Relaxed crystal structures

CoNbTe2 (Cmce), relaxed in r2SCAN:
{"group": "Cmce", "cell": {"a": 7.837, "b": 15.277, "c": 6.38}, "sites": [["Nb", "8d", 0.2959, 0, 0], ["Co", "8f", 0, 0.0547, 0.1461], ["Te", "8e", 0.25, 0.1532, 0.25], ["Te", "8f", 0, 0.1068, 0.7536]]}

La5CoSi2 (Fmmm), relaxed in r2SCAN:
{"group": "Fmmm", "cell": {"a": 11.32, "b": 11.39, "c": 13.746}, "sites": [["La", "8e", 0.25, 0.25, 0], ["La", "16m", 0, 0.1668, 0.1452], ["La", "16n", 0.3196, 0, 0.1463], ["Co", "8g", 0.1035, 0, 0], ["Si", "8h", 0, 0.3861, 0], ["Si", "8f", 0.25, 0.25, 0.25]]}

La6CoSi3 (Immm), relaxed in r2SCAN:
{"group": "Immm", "cell": {"a": 11.125, "b": 10.728, "c": 9.261}, "sites": [["La", "8n", 0.2269, 0.2136, 0], ["La", "8l", 0, 0.1707, 0.2618], ["La", "8m", 0.3261, 0, 0.2618], ["Co", "4e", 0.1071, 0, 0], ["Si", "4f", 0.3878, 0.5, 0], ["Si", "4g", 0, 0.3876, 0], ["Si", "4h", 0, 0.3891, 0.5]]}

Ce6CoSi3 (Immm), relaxed in r2SCAN:
{"group": "Immm", "cell": {"a": 10.884, "b": 10.128, "c": 8.882}, "sites": [["Ce", "8n", 0.2286, 0.2125, 0], ["Ce", "8l", 0, 0.1695, 0.2539], ["Ce", "8m", 0.3262, 0, 0.2583], ["Co", "4e", 0.1342, 0, 0], ["Si", "4f", 0.3829, 0.5, 0], ["Si", "4g", 0, 0.3819, 0], ["Si", "4h", 0, 0.3818, 0.5]]}

Gd6CoSi3 (Immm), relaxed in r2SCAN:
{"group": "Immm", "cell": {"a": 10.793, "b": 10.599, "c": 8.461}, "sites": [["Gd", "8n", 0.2454, 0.2413, 0], ["Gd", "8l", 0, 0.172, 0.2519], ["Gd", "8m", 0.3277, 0, 0.2506], ["Co", "4e", 0.1044, 0, 0], ["Si", "4f", 0.3837, 0.5, 0], ["Si", "4g", 0, 0.3855, 0], ["Si", "4h", 0, 0.3834, 0.5]]}

La10Co2Si5 (I422), relaxed in r2SCAN:
{"group": "I422", "cell": {"a": 8.006, "c": 14.532}, "sites": [["La", "4e", 0, 0, 0.2308], ["La", "16k", 0.181, 0.6759, 0.1063], ["Co", "4e", 0, 0, 0.0763], ["Si", "2b", 0, 0, 0.5], ["Si", "8j", 0.3902, 0.8902, 0.25]]}

Ce10Co2Si5 (I422), relaxed in r2SCAN:
{"group": "I422", "cell": {"a": 7.948, "c": 13.004}, "sites": [["Ce", "4e", 0, 0, 0.2438], ["Ce", "16k", 0.1817, 0.6773, 0.0994], ["Co", "4e", 0, 0, 0.0849], ["Si", "2b", 0, 0, 0.5], ["Si", "8j", 0.3887, 0.8887, 0.25]]}

La6CoSi3 (C2/m), relaxed in r2SCAN:
{"group": "I2/m", "cell": {"a": 11.123, "b": 9.263, "c": 10.772, "beta": 89.77}, "sites": [["La", "4i", 0.234, 0, 0.2197], ["La", "4i", 0.2253, 0, 0.7848], ["La", "8j", -0.0012, 0.2618, 0.1723], ["La", "8j", 0.3264, 0.2612, -0.0001], ["Co", "4i", 0.1002, 0, 0.0151], ["Si", "4i", 0.3878, 0, 0.4991], ["Si", "4i", 0.0009, 0, 0.3877], ["Si", "4i", 0.5027, 0, 0.1106]]}

La6CoSi3 (C2/m), relaxed in r2SCAN:
{"group": "C2/m", "cell": {"a": 15.492, "b": 9.245, "c": 10.793, "beta": 134.1}, "sites": [["La", "4i", 0.2252, 0, 0.0094], ["La", "4i", 0.2333, 0, 0.4541], ["La", "8j", 0.0012, 0.261, 0.8286], ["La", "8j", 0.1737, 0.2398, 0.6744], ["Co", "4i", 0.1004, 0, 0.1137], ["Si", "4i", 0.0011, 0, 0.3891], ["Si", "4i", 0.3881, 0, 0.8869], ["Si", "4i", 0.4981, 0, 0.3876]]}

La5CoSi4 (P-1), relaxed in r2SCAN:
{"group": "P-1", "cell": {"a": 7.332, "b": 9.316, "c": 8.788, "alpha": 67.49, "beta": 105.3, "gamma": 110.52}, "sites": [["La", "2i", 0.4062, 0.0852, 0.1325], ["La", "2i", 0.2158, 0.48, 0.9327], ["La", "2i", 0.0208, 0.8878, 0.7399], ["La", "2i", 0.8271, 0.2825, 0.5479], ["La", "2i", 0.6274, 0.6876, 0.3324], ["Co", "2i", -0.0103, 0.1257, 0.9199], ["Si", "2i", 0.8197, 0.5423, 0.6979], ["Si", "2i", 0.6259, 0.9397, 0.4952], ["Si", "2i", 0.4333, 0.3382, 0.3002], ["Si", "2i", 0.2338, 0.7326, 0.0985]]}

La8Co2Si5 (P1), relaxed in r2SCAN:
{"group": "P1", "cell": {"a": 7.616, "b": 8.192, "c": 8.234, "alpha": 111.02, "beta": 109.51, "gamma": 105.93}, "sites": [["La", "1a", 0, 0, 0], ["La", "1a", 0.0426, 0.0114, 0.5146], ["La", "1a", 0.1655, 0.5998, 0.3318], ["La", "1a", 0.4092, 0.5278, 0.7214], ["La", "1a", 0.4901, 0.8863, 0.1836], ["La", "1a", 0.5427, 0.159, 0.8928], ["La", "1a", 0.647, 0.519, 0.3637], ["La", "1a", 0.8808, 0.3994, 0.7305], ["Co", "1a", 0.2658, 0.2633, 0.3949], ["Co", "1a", 0.4502, 0.1015, 0.5057], ["Si", "1a", 0.1467, 0.7752, 0.7376], ["Si", "1a", 0.2567, 0.3796, 0.9805], ["Si", "1a", 0.6346, 0.9213, 0.5858], ["Si", "1a", 0.802, 0.6439, 0.088], ["Si", "1a", 0.9014, 0.2375, 0.3149]]}

Hf6CoSi3 (Immm), relaxed in r2SCAN:
{"group": "Immm", "cell": {"a": 9.818, "b": 9.679, "c": 7.503}, "sites": [["Hf", "8n", 0.2471, 0.2416, 0], ["Hf", "8l", 0, 0.1704, 0.2486], ["Hf", "8m", 0.3242, 0, 0.2486], ["Co", "4e", 0.1182, 0, 0], ["Si", "4f", 0.3746, 0.5, 0], ["Si", "4g", 0, 0.3772, 0], ["Si", "4h", 0, 0.3744, 0.5]]}
